Relaxed point defects in Ti2S3Se3 (Pm)

Each is one defect in a periodic cell, named by the atoms that it adds and removes. Nearby atoms may have rearranged, and its site needn't be the most stable one. Unless it was free, the lattice is the bulk crystal's, which may come from another functional.

Ti in place of one S atom (S17Se18Ti13, charge +6), relaxed in r2SCAN+rVV10:
48
Lattice="3.8792 0 8.9556 10.2674 0 -0.0656 0 10.4174 0" pbc="T T T"
Se 4.365 0.007 1.319
Se 9.412 0.003 1.391
Se 4.402 3.512 1.377
Se 9.434 3.471 1.378
Se 4.378 6.903 1.358
Se 9.518 6.891 1.461
S 2.202 3.543 1.636
S 2.161 6.855 1.632
S 2.175 0.116 1.732
S 7.264 3.513 1.714
S 7.325 6.975 1.775
S 7.247 10.351 1.824
Ti 3.216 8.644 2.779
Ti 3.327 1.893 2.991
Ti 8.368 1.795 3.054
Ti 3.28 5.189 3.081
Ti 8.41 5.2 3.136
Ti 8.547 8.624 3.067
S 10.94 1.832 3.829
S 10.918 5.232 3.97
S 5.764 5.315 4.029
S 5.715 1.783 4.065
S 11.348 8.847 4.159
S 4.978 9.044 4.397
S 3.26 3.452 4.841
S 8.398 3.474 4.847
S 8.427 7.015 4.841
S 8.179 10.399 4.838
S 3.156 6.758 5.029
Ti 10.371 0.244 5.394
Ti 10.966 3.464 5.659
Ti 5.803 3.547 5.753
Ti 10.863 6.816 5.798
Ti 5.622 6.913 5.809
Ti 2.961 8.923 5.81
Ti 5.932 0.221 5.929
Se 12.336 1.266 6.904
Se 12.117 4.961 7.347
Se 6.987 5.23 7.293
Se 6.864 8.624 7.308
Se 9.828 8.816 7.25
Se 10.087 1.762 7.448
Se 7.142 1.857 7.361
Se 9.78 5.191 7.421
Se 4.782 1.889 7.53
Se 4.648 5.29 7.495
Se 12.013 8.213 7.805
Se 4.558 8.886 7.781

Ti in place of one S atom (S17Se18Ti13, charge -2), loosely relaxed in r2SCAN+rVV10:
48
Lattice="3.8792 0 8.9556 10.2674 0 -0.0656 0 10.4174 0" pbc="T T T"
Se 4.432 6.938 1.343
Se 9.89 10.385 1.316
Se 4.422 3.457 1.376
Se 9.51 3.459 1.373
Se 9.519 6.914 1.391
Se 3.478 0.015 1.456
S 7.331 3.501 1.636
S 7.337 6.923 1.637
S 2.244 3.482 1.703
S 2.261 6.976 1.729
S 7.043 0.007 1.791
Ti 8.393 1.616 2.907
Ti 8.392 8.783 2.932
Ti 1.475 10.37 2.934
Ti 3.342 5.207 3.117
Ti 8.427 5.202 3.119
Ti 3.453 1.912 3.211
Ti 3.561 8.514 3.198
S 5.802 1.727 4.012
S 10.825 1.793 3.967
S 5.806 5.203 4.016
S 10.934 5.206 4.009
S 10.763 8.605 3.999
S 5.87 8.686 4.009
S 8.384 0.009 4.79
S 8.38 3.429 4.777
S 8.368 6.966 4.794
S 3.114 10.404 4.791
S 3.246 3.543 4.917
S 3.255 6.903 4.898
Ti 5.841 0.007 5.72
Ti 10.91 3.448 5.733
Ti 10.881 6.967 5.741
Ti 10.858 10.412 5.726
Ti 5.78 3.472 5.751
Ti 5.79 6.945 5.754
Se 7.008 1.72 7.273
Se 12.118 1.694 7.303
Se 6.989 5.175 7.331
Se 9.741 5.221 7.31
Se 4.63 8.727 7.345
Se 6.983 8.652 7.323
Se 12.086 8.676 7.334
Se 4.654 1.759 7.405
Se 9.777 1.764 7.449
Se 4.633 5.249 7.389
Se 12.088 5.182 7.356
Se 9.744 8.709 7.44

Ti in place of one S atom (S17Se18Ti13, charge +3, atomic moments summing to 0.9 μB), loosely relaxed in r2SCAN+rVV10:
48
Lattice="3.8792 0 8.9556 10.2674 0 -0.0656 0 10.4174 0" pbc="T T T"
Se 9.532 10.394 1.156
Se 4.441 3.432 1.373
Se 9.512 3.471 1.401
Se 4.454 6.933 1.368
Se 9.523 6.905 1.4
Se 3.293 10.385 1.421
S 7.331 3.507 1.642
S 7.342 6.941 1.633
S 7.395 0.016 1.675
S 2.265 3.444 1.724
S 2.28 6.959 1.717
Ti 1.348 0.018 2.878
Ti 8.374 1.795 3.083
Ti 3.346 5.2 3.082
Ti 8.401 5.211 3.079
Ti 8.384 8.631 3.069
Ti 3.556 1.932 3.233
Ti 3.592 8.453 3.221
S 5.863 1.7 3.974
S 10.731 1.789 3.977
S 5.819 5.204 3.997
S 10.922 5.207 3.997
S 10.742 8.639 3.958
S 5.881 8.705 3.965
S 2.953 10.398 4.708
S 8.379 0.002 4.82
S 8.366 3.499 4.847
S 8.375 6.929 4.84
S 3.25 3.536 4.897
S 3.251 6.881 4.894
Ti 5.811 6.926 5.746
Ti 5.933 0.007 5.767
Ti 5.817 3.493 5.752
Ti 10.891 3.513 5.772
Ti 10.883 6.897 5.759
Ti 10.826 10.409 5.834
Se 12.136 1.714 7.225
Se 12.118 8.637 7.236
Se 7.036 1.721 7.293
Se 12.104 5.182 7.341
Se 7.012 8.617 7.296
Se 4.663 8.751 7.348
Se 4.684 1.759 7.371
Se 6.984 5.168 7.352
Se 9.756 5.247 7.381
Se 4.644 5.255 7.381
Se 9.794 1.786 7.471
Se 9.774 8.717 7.475

Ti in place of one S atom (S17Se18Ti13, charge +1, atomic moments summing to 0.8 μB), relaxed in r2SCAN+rVV10:
48
Lattice="3.8792 0 8.9556 10.2674 0 -0.0656 0 10.4174 0" pbc="T T T"
Se 9.584 10.383 1.15
Se 4.425 3.472 1.358
Se 9.513 3.468 1.407
Se 4.424 6.931 1.36
Se 9.514 6.905 1.408
Se 3.291 10.407 1.417
S 7.435 0.01 1.663
S 2.248 3.458 1.721
S 7.332 3.501 1.656
S 2.247 6.942 1.72
S 7.331 6.934 1.652
Ti 1.332 0.002 2.922
Ti 8.403 1.782 3.088
Ti 3.332 5.203 3.107
Ti 8.414 5.208 3.09
Ti 8.401 8.634 3.077
Ti 3.53 1.896 3.187
Ti 3.524 8.511 3.184
S 5.871 1.697 3.959
S 10.758 1.834 4
S 5.819 5.204 3.997
S 10.929 5.206 4.011
S 10.756 8.586 3.992
S 5.872 8.713 3.96
S 2.998 10.415 4.71
S 8.363 3.492 4.848
S 8.361 6.929 4.844
S 8.384 10.416 4.822
S 3.274 3.519 4.892
S 3.266 6.891 4.891
Ti 5.918 0 5.73
Ti 5.814 3.473 5.738
Ti 5.809 6.935 5.736
Ti 10.833 0.001 5.761
Ti 10.888 3.489 5.778
Ti 10.884 6.926 5.771
Se 7.031 1.714 7.293
Se 12.127 1.712 7.275
Se 6.991 5.162 7.328
Se 12.114 5.179 7.348
Se 7.011 8.622 7.309
Se 12.114 8.651 7.289
Se 4.658 8.756 7.322
Se 4.675 1.751 7.359
Se 9.768 5.243 7.398
Se 4.65 5.257 7.38
Se 9.784 1.779 7.469
Se 9.769 8.716 7.457

Ti in place of one S atom (S17Se18Ti13, charge +5, atomic moments summing to 0.8 μB), relaxed in r2SCAN+rVV10:
48
Lattice="3.8792 0 8.9556 10.2674 0 -0.0656 0 10.4174 0" pbc="T T T"
Se 4.342 0.016 1.354
Se 9.42 0.013 1.396
Se 4.398 3.51 1.382
Se 9.445 3.476 1.391
Se 4.384 6.906 1.394
Se 9.528 6.902 1.46
S 2.198 3.545 1.631
S 2.171 6.863 1.62
S 7.272 3.511 1.705
S 2.156 0.124 1.753
S 7.336 6.983 1.764
S 7.253 10.349 1.817
Ti 3.183 8.649 2.847
Ti 3.314 1.894 2.993
Ti 8.367 1.793 3.057
Ti 3.282 5.194 3.075
Ti 8.41 5.208 3.134
Ti 8.556 8.632 3.075
S 10.937 1.817 3.857
S 10.92 5.233 3.981
S 5.773 5.303 4.024
S 5.715 1.774 4.064
S 11.294 8.815 4.147
S 5.08 8.99 4.357
S 3.263 3.448 4.839
S 8.386 3.479 4.845
S 8.403 7.015 4.844
S 8.186 10.408 4.836
S 3.177 6.757 5.003
Ti 10.383 0.205 5.431
Ti 10.956 3.461 5.671
Ti 3.031 8.927 5.734
Ti 5.809 3.539 5.752
Ti 10.863 6.83 5.809
Ti 5.665 6.924 5.799
Ti 5.939 0.184 5.916
Se 12.294 1.315 6.938
Se 12.12 4.964 7.338
Se 6.994 5.224 7.298
Se 6.881 8.632 7.341
Se 9.791 8.809 7.26
Se 7.118 1.843 7.369
Se 10.025 1.789 7.443
Se 9.784 5.218 7.435
Se 4.752 1.87 7.496
Se 4.653 5.293 7.479
Se 12.012 8.268 7.744
Se 4.554 8.85 7.75

Ti in place of one S atom (S17Se18Ti13, charge -1, atomic moments summing to 0.9 μB), relaxed in r2SCAN+rVV10:
48
Lattice="3.8792 0 8.9556 10.2674 0 -0.0656 0 10.4174 0" pbc="T T T"
Se 9.87 10.394 1.265
Se 4.424 3.465 1.395
Se 9.505 3.456 1.371
Se 4.435 6.925 1.353
Se 9.51 6.925 1.389
Se 3.425 0.002 1.451
S 7.329 3.498 1.645
S 7.333 6.928 1.645
S 2.241 3.487 1.725
S 2.257 6.976 1.737
S 7.054 0.01 1.775
Ti 8.396 1.609 2.904
Ti 8.392 8.793 2.932
Ti 1.419 10.349 2.894
Ti 3.331 5.216 3.118
Ti 8.424 5.203 3.116
Ti 3.465 1.9 3.227
Ti 3.591 8.516 3.205
S 5.811 1.725 4.006
S 10.836 1.789 3.966
S 5.811 5.207 4.013
S 10.936 5.205 4.008
S 10.748 8.594 4.011
S 5.889 8.703 3.998
S 8.378 0.014 4.801
S 8.385 3.428 4.777
S 8.366 6.968 4.795
S 3.117 10.394 4.781
S 3.264 3.555 4.918
S 3.268 6.906 4.905
Ti 5.844 0.007 5.728
Ti 5.793 3.467 5.744
Ti 10.897 3.456 5.739
Ti 5.803 6.948 5.745
Ti 10.832 10.407 5.741
Ti 10.866 6.951 5.755
Se 7.008 1.707 7.283
Se 12.117 1.689 7.286
Se 6.996 5.164 7.32
Se 9.748 5.225 7.338
Se 12.095 5.173 7.341
Se 6.993 8.64 7.316
Se 12.092 8.664 7.312
Se 4.656 1.775 7.401
Se 9.778 1.778 7.448
Se 4.645 5.268 7.389
Se 4.642 8.743 7.357
Se 9.751 8.713 7.462

Se in place of one Ti atom (S18Se19Ti11, charge +2), loosely relaxed in r2SCAN+rVV10:
48
Lattice="3.8792 0 8.9556 10.2674 0 -0.0656 0 10.4174 0" pbc="T T T"
Se 9.407 3.439 1.409
Se 9.411 6.947 1.419
Se 4.314 10.403 1.42
Se 9.377 10.403 1.414
Se 4.325 3.485 1.488
Se 4.324 6.91 1.49
S 2.132 0.013 1.669
S 7.201 0.007 1.69
S 2.134 3.511 1.684
S 2.132 6.924 1.679
S 7.236 6.948 1.743
S 7.236 3.483 1.756
Ti 8.308 1.702 3.128
Ti 3.229 1.775 3.075
Ti 8.344 5.208 3.116
Ti 3.226 8.643 3.067
Ti 8.306 8.71 3.127
Ti 3.23 5.211 3.151
S 10.934 1.754 3.877
S 10.888 5.215 3.939
S 10.935 8.655 3.867
S 5.734 1.724 4.07
S 5.758 5.205 4.07
S 5.739 8.686 4.068
S 3.29 10.414 4.817
S 3.221 3.462 4.868
S 8.388 3.476 4.856
S 8.383 6.943 4.856
S 3.218 6.958 4.872
S 8.304 10.416 4.867
Se 11.301 0.002 5.421
Ti 10.893 3.479 5.607
Ti 10.905 6.951 5.616
Ti 5.759 3.464 5.805
Ti 5.76 6.946 5.801
Ti 5.856 10.413 5.843
Se 12.109 5.199 7.201
Se 12.029 1.844 7.316
Se 6.997 5.197 7.307
Se 12.045 8.564 7.337
Se 6.993 1.739 7.374
Se 6.995 8.661 7.377
Se 4.647 1.76 7.466
Se 4.664 5.223 7.506
Se 4.651 8.672 7.471
Se 9.768 2.257 7.612
Se 9.782 8.162 7.61
Se 9.84 5.207 7.662

Se in place of one Ti atom (S18Se19Ti11, charge -2), loosely relaxed in r2SCAN+rVV10:
48
Lattice="3.8792 0 8.9556 10.2674 0 -0.0656 0 10.4174 0" pbc="T T T"
Se 4.334 10.4 1.331
Se 9.449 3.444 1.423
Se 9.45 6.926 1.422
Se 9.403 10.398 1.41
Se 4.33 3.5 1.467
Se 4.322 6.876 1.459
S 7.213 0.009 1.62
S 2.144 3.484 1.725
S 7.266 3.523 1.706
S 7.265 6.912 1.698
S 2.138 6.95 1.728
S 2.169 0.009 1.752
Ti 3.337 1.735 3.106
Ti 8.291 1.714 3.09
Ti 8.382 5.208 3.138
Ti 3.33 8.677 3.098
Ti 8.29 8.7 3.089
Ti 3.236 5.207 3.174
S 5.807 1.794 3.983
S 10.905 1.76 3.967
S 5.799 5.207 4.048
S 10.921 5.209 4.036
S 5.792 8.612 3.983
S 10.912 8.643 3.958
S 3.568 -0.001 4.747
S 8.362 3.457 4.85
S 8.365 6.962 4.846
S 8.198 10.415 4.76
S 3.268 3.453 4.87
S 3.269 6.96 4.877
Se 11.208 10.412 5.471
Ti 5.854 10.412 5.719
Ti 5.787 3.453 5.775
Ti 10.846 3.456 5.78
Ti 5.792 6.953 5.773
Ti 10.869 6.96 5.784
Se 7.037 1.691 7.3
Se 12.032 1.732 7.265
Se 4.589 5.229 7.341
Se 9.707 5.237 7.3
Se 7.048 8.686 7.288
Se 12.046 8.665 7.272
Se 4.645 1.78 7.427
Se 6.941 5.185 7.414
Se 12.052 5.184 7.369
Se 4.656 8.673 7.446
Se 9.72 1.996 7.699
Se 9.724 8.48 7.702

Se in place of one Ti atom (S18Se19Ti11, charge +1, atomic moments summing to 0.7 μB), loosely relaxed in r2SCAN+rVV10:
48
Lattice="3.8792 0 8.9556 10.2674 0 -0.0656 0 10.4174 0" pbc="T T T"
Se 9.421 3.439 1.432
Se 4.31 3.478 1.443
Se 9.424 6.937 1.44
Se 4.294 10.397 1.414
Se 9.384 10.401 1.436
Se 4.308 6.907 1.452
S 2.116 0.014 1.698
S 7.2 0.007 1.656
S 2.123 3.521 1.709
S 7.243 3.492 1.729
S 2.119 6.914 1.705
S 7.243 6.94 1.716
Ti 8.287 1.699 3.123
Ti 3.234 1.784 3.075
Ti 8.345 5.206 3.132
Ti 3.226 8.634 3.072
Ti 8.286 8.708 3.121
Ti 3.239 5.211 3.162
S 10.943 1.762 3.949
S 10.943 8.647 3.944
S 5.735 1.735 4.035
S 5.76 5.202 4.048
S 10.885 5.214 4.009
S 5.733 8.671 4.036
S 3.354 10.413 4.781
S 8.24 10.413 4.822
S 3.236 3.463 4.877
S 8.359 3.463 4.856
S 3.231 6.954 4.881
S 8.357 6.954 4.855
Se 11.379 0.005 5.505
Ti 10.869 3.481 5.727
Ti 10.881 6.941 5.735
Ti 5.762 3.465 5.78
Ti 5.76 6.942 5.776
Ti 5.846 10.413 5.801
Se 7.018 1.717 7.327
Se 12.104 1.8 7.331
Se 6.968 5.182 7.333
Se 12.089 5.198 7.307
Se 7.01 8.65 7.328
Se 4.627 5.237 7.444
Se 12.113 8.61 7.351
Se 4.666 1.775 7.47
Se 9.762 5.231 7.471
Se 4.663 8.692 7.475
Se 9.779 1.945 7.564
Se 9.787 8.507 7.552

Se in place of one Ti atom (S18Se19Ti11, charge -1, atomic moments summing to 0.8 μB), relaxed in r2SCAN+rVV10:
48
Lattice="3.8792 0 8.9556 10.2674 0 -0.0656 0 10.4174 0" pbc="T T T"
Se 9.451 3.443 1.43
Se 4.327 3.49 1.448
Se 4.322 6.892 1.448
Se 9.451 6.924 1.431
Se 4.327 10.394 1.36
Se 9.408 10.396 1.426
S 7.22 0.009 1.629
S 2.157 0.011 1.735
S 2.141 3.499 1.727
S 7.269 3.511 1.705
S 2.137 6.939 1.726
S 7.267 6.924 1.697
Ti 3.309 1.75 3.095
Ti 8.297 1.712 3.102
Ti 8.376 5.207 3.134
Ti 3.301 8.666 3.093
Ti 8.295 8.701 3.104
Ti 3.244 5.209 3.168
S 5.787 1.775 3.99
S 10.921 1.757 3.975
S 5.793 5.204 4.038
S 10.918 5.209 4.037
S 5.777 8.631 3.99
S 10.922 8.644 3.967
S 3.501 0.002 4.76
S 8.358 3.459 4.849
S 8.359 6.957 4.847
S 8.21 10.416 4.777
S 3.265 3.457 4.869
S 3.263 6.959 4.876
Se 11.241 10.407 5.515
Ti 5.847 10.412 5.727
Ti 5.779 3.46 5.769
Ti 10.855 3.464 5.786
Ti 5.779 6.946 5.763
Ti 10.87 6.947 5.792
Se 7.032 1.695 7.293
Se 12.073 1.74 7.28
Se 4.581 5.229 7.335
Se 9.7 5.237 7.306
Se 7.037 8.675 7.277
Se 12.096 8.654 7.285
Se 4.655 1.777 7.432
Se 6.931 5.185 7.408
Se 12.047 5.186 7.385
Se 4.668 8.678 7.452
Se 9.744 1.955 7.63
Se 9.758 8.528 7.625

Se in place of one S atom (S17Se19Ti12, charge +2), relaxed in r2SCAN+rVV10:
48
Lattice="3.8792 0 8.9556 10.2674 0 -0.0656 0 10.4174 0" pbc="T T T"
Se 4.301 3.438 1.438
Se 9.421 3.425 1.423
Se 4.3 6.881 1.436
Se 9.418 6.896 1.42
Se 4.296 10.367 1.43
Se 9.418 10.367 1.426
S 2.118 3.486 1.729
S 7.245 3.467 1.724
S 2.117 6.917 1.727
S 7.242 6.94 1.723
S 2.116 10.411 1.739
S 7.241 10.415 1.729
Ti 3.238 1.741 3.105
Ti 8.363 1.702 3.131
Ti 8.36 5.173 3.129
Ti 3.242 8.628 3.101
Ti 8.354 8.643 3.13
Ti 3.238 5.186 3.152
S 10.892 1.735 4.013
S 10.895 5.208 4.012
S 10.887 8.684 4.017
S 5.76 1.71 4.065
S 5.759 5.188 4.052
S 5.758 8.666 4.063
S 3.246 3.441 4.884
S 8.385 3.444 4.864
S 3.246 6.915 4.884
S 8.388 6.916 4.864
Se 3.255 10.382 4.947
S 8.382 10.388 4.874
Ti 10.867 0.027 5.732
Ti 10.903 3.497 5.712
Ti 10.908 6.969 5.71
Ti 5.765 3.455 5.76
Ti 5.766 6.927 5.759
Ti 5.833 10.401 5.806
Se 12.117 1.671 7.336
Se 6.992 5.121 7.342
Se 12.131 5.14 7.326
Se 7.025 8.571 7.339
Se 12.141 8.603 7.312
Se 7.007 1.67 7.376
Se 9.801 5.267 7.449
Se 4.672 1.802 7.499
Se 9.787 1.808 7.459
Se 4.661 5.267 7.485
Se 4.699 8.734 7.526
Se 9.815 8.728 7.49

S in place of one Ti atom (S19Se18Ti11, charge +2), loosely relaxed in r2SCAN+rVV10:
48
Lattice="3.8792 0 8.9556 10.2674 0 -0.0656 0 10.4174 0" pbc="T T T"
Se 9.414 3.427 1.428
Se 9.417 6.953 1.439
Se 4.309 10.402 1.422
Se 9.351 10.404 1.399
Se 4.325 3.481 1.48
Se 4.318 6.91 1.481
S 2.126 0.022 1.643
S 7.181 0.003 1.695
S 2.134 3.515 1.691
S 2.126 6.913 1.683
S 7.241 6.944 1.748
S 7.241 3.489 1.763
Ti 3.207 8.645 3.05
Ti 8.285 1.688 3.133
Ti 3.232 1.777 3.066
Ti 8.346 5.207 3.135
Ti 8.295 8.719 3.13
Ti 3.225 5.21 3.163
S 10.923 1.702 3.894
S 10.927 8.71 3.861
S 10.896 5.203 3.974
S 5.725 1.714 4.083
S 5.753 5.206 4.078
S 5.716 8.704 4.082
S 3.191 10.401 4.808
S 8.31 -0.001 4.876
S 3.211 3.453 4.874
S 8.384 3.465 4.866
S 3.205 6.964 4.873
S 8.382 6.955 4.859
S 11.342 0.041 5.205
Ti 10.879 3.482 5.684
Ti 10.932 6.972 5.654
Ti 5.757 3.463 5.816
Ti 5.761 6.951 5.803
Ti 5.915 -0.001 5.859
Se 12.039 1.792 7.256
Se 6.999 5.191 7.313
Se 12.115 5.193 7.26
Se 12.065 8.559 7.326
Se 7.014 1.745 7.381
Se 7.012 8.637 7.386
Se 4.658 1.761 7.472
Se 4.667 5.245 7.508
Se 4.667 8.703 7.474
Se 9.787 2.118 7.609
Se 9.838 5.232 7.629
Se 9.817 8.263 7.577

S in place of one Ti atom (S19Se18Ti11, charge -2), loosely relaxed in r2SCAN+rVV10:
48
Lattice="3.8792 0 8.9556 10.2674 0 -0.0656 0 10.4174 0" pbc="T T T"
Se 9.441 3.429 1.44
Se 4.376 10.387 1.352
Se 9.365 10.38 1.421
Se 4.329 3.494 1.462
Se 4.325 6.902 1.455
Se 9.454 6.908 1.503
S 7.179 0.005 1.626
S 2.202 0.013 1.729
S 7.256 3.518 1.722
S 7.259 6.911 1.692
S 2.139 3.5 1.754
S 2.141 6.972 1.76
Ti 3.349 1.732 3.113
Ti 8.257 1.701 3.096
Ti 3.352 8.701 3.122
Ti 8.242 8.684 3.102
Ti 3.24 5.212 3.184
Ti 8.365 5.197 3.163
S 10.948 1.648 3.941
S 10.852 8.763 3.945
S 5.796 1.797 4.006
S 5.784 8.615 4.005
S 5.777 5.206 4.075
S 10.912 5.207 4.07
S 3.497 0.014 4.785
S 8.117 10.415 4.776
S 8.384 3.439 4.869
S 3.264 3.456 4.882
S 3.242 6.978 4.891
S 8.349 6.954 4.867
S 10.948 10.413 5.192
Ti 5.805 10.416 5.728
Ti 10.872 3.417 5.84
Ti 5.769 3.451 5.808
Ti 5.768 6.956 5.806
Ti 10.92 6.988 5.838
Se 12.05 1.661 7.249
Se 7.022 1.652 7.323
Se 12.102 5.097 7.32
Se 9.811 8.786 7.293
Se 6.97 5.123 7.374
Se 9.765 5.331 7.399
Se 6.985 8.572 7.404
Se 4.573 8.8 7.352
Se 4.606 1.849 7.462
Se 4.622 5.312 7.456
Se 12.153 8.434 7.573
Se 9.728 1.974 7.66

S in place of one Ti atom (S19Se18Ti11, charge +1, atomic moments summing to 0.7 μB), loosely relaxed in r2SCAN+rVV10:
48
Lattice="3.8792 0 8.9556 10.2674 0 -0.0656 0 10.4174 0" pbc="T T T"
Se 9.415 3.417 1.438
Se 4.307 3.47 1.444
Se 9.419 6.941 1.442
Se 4.282 10.392 1.427
Se 9.367 10.397 1.433
Se 4.306 6.907 1.455
S 2.102 0.02 1.684
S 7.185 0.006 1.665
S 2.118 3.525 1.712
S 7.239 3.49 1.741
S 2.114 6.909 1.702
S 7.239 6.945 1.727
Ti 8.273 1.682 3.136
Ti 3.217 1.788 3.072
Ti 8.346 5.204 3.136
Ti 3.197 8.627 3.064
Ti 8.284 8.717 3.128
Ti 3.236 5.209 3.163
S 10.952 8.683 3.946
S 10.962 1.722 3.972
S 10.888 5.207 4.012
S 5.718 1.719 4.053
S 5.761 5.202 4.053
S 5.71 8.689 4.056
S 3.276 10.404 4.792
S 8.257 10.41 4.846
S 3.238 3.464 4.878
S 8.365 3.456 4.86
S 3.225 6.952 4.879
S 8.361 6.96 4.854
S 11.486 0.045 5.39
Ti 10.869 3.487 5.749
Ti 10.886 6.964 5.731
Ti 5.762 3.463 5.789
Ti 5.756 6.943 5.781
Ti 5.879 10.414 5.83
Se 12.102 1.737 7.247
Se 7.034 1.724 7.336
Se 6.964 5.182 7.344
Se 12.087 5.2 7.323
Se 7.021 8.639 7.334
Se 12.108 8.655 7.281
Se 4.622 5.234 7.437
Se 4.677 1.767 7.48
Se 9.759 5.259 7.46
Se 4.674 8.691 7.489
Se 9.806 1.92 7.564
Se 9.811 8.536 7.552

S in place of one Ti atom (S19Se18Ti11, charge -1, atomic moments summing to 0.7 μB), loosely relaxed in r2SCAN+rVV10:
48
Lattice="3.8792 0 8.9556 10.2674 0 -0.0656 0 10.4174 0" pbc="T T T"
Se 4.32 3.485 1.449
Se 4.365 10.389 1.358
Se 9.377 10.383 1.43
Se 9.453 3.428 1.452
Se 4.314 6.908 1.452
Se 9.459 6.915 1.485
S 7.193 0.007 1.625
S 2.194 0.016 1.737
S 7.267 3.51 1.709
S 7.267 6.917 1.69
S 2.135 3.493 1.759
S 2.134 6.971 1.762
Ti 3.351 1.732 3.117
Ti 8.261 1.704 3.104
Ti 3.348 8.701 3.127
Ti 8.251 8.688 3.107
Ti 3.243 5.212 3.175
Ti 8.366 5.197 3.153
S 10.905 1.634 3.99
S 5.794 1.793 4.001
S 5.786 8.619 4.002
S 10.885 8.768 3.986
S 5.774 5.204 4.059
S 10.913 5.206 4.06
S 3.487 0.017 4.788
S 8.118 10.411 4.777
S 3.259 3.457 4.879
S 8.371 3.45 4.866
S 3.245 6.97 4.89
S 8.352 6.951 4.862
S 10.944 10.404 5.278
Ti 5.801 0 5.722
Ti 10.879 3.439 5.83
Ti 5.771 3.46 5.795
Ti 5.765 6.947 5.79
Ti 10.914 6.963 5.827
Se 7.014 1.663 7.312
Se 12.075 1.704 7.265
Se 12.1 5.115 7.342
Se 9.79 8.743 7.321
Se 6.97 5.133 7.363
Se 9.762 5.316 7.42
Se 6.965 8.589 7.393
Se 4.594 8.779 7.361
Se 4.63 1.835 7.457
Se 4.625 5.3 7.45
Se 12.12 8.47 7.501
Se 9.753 1.96 7.607
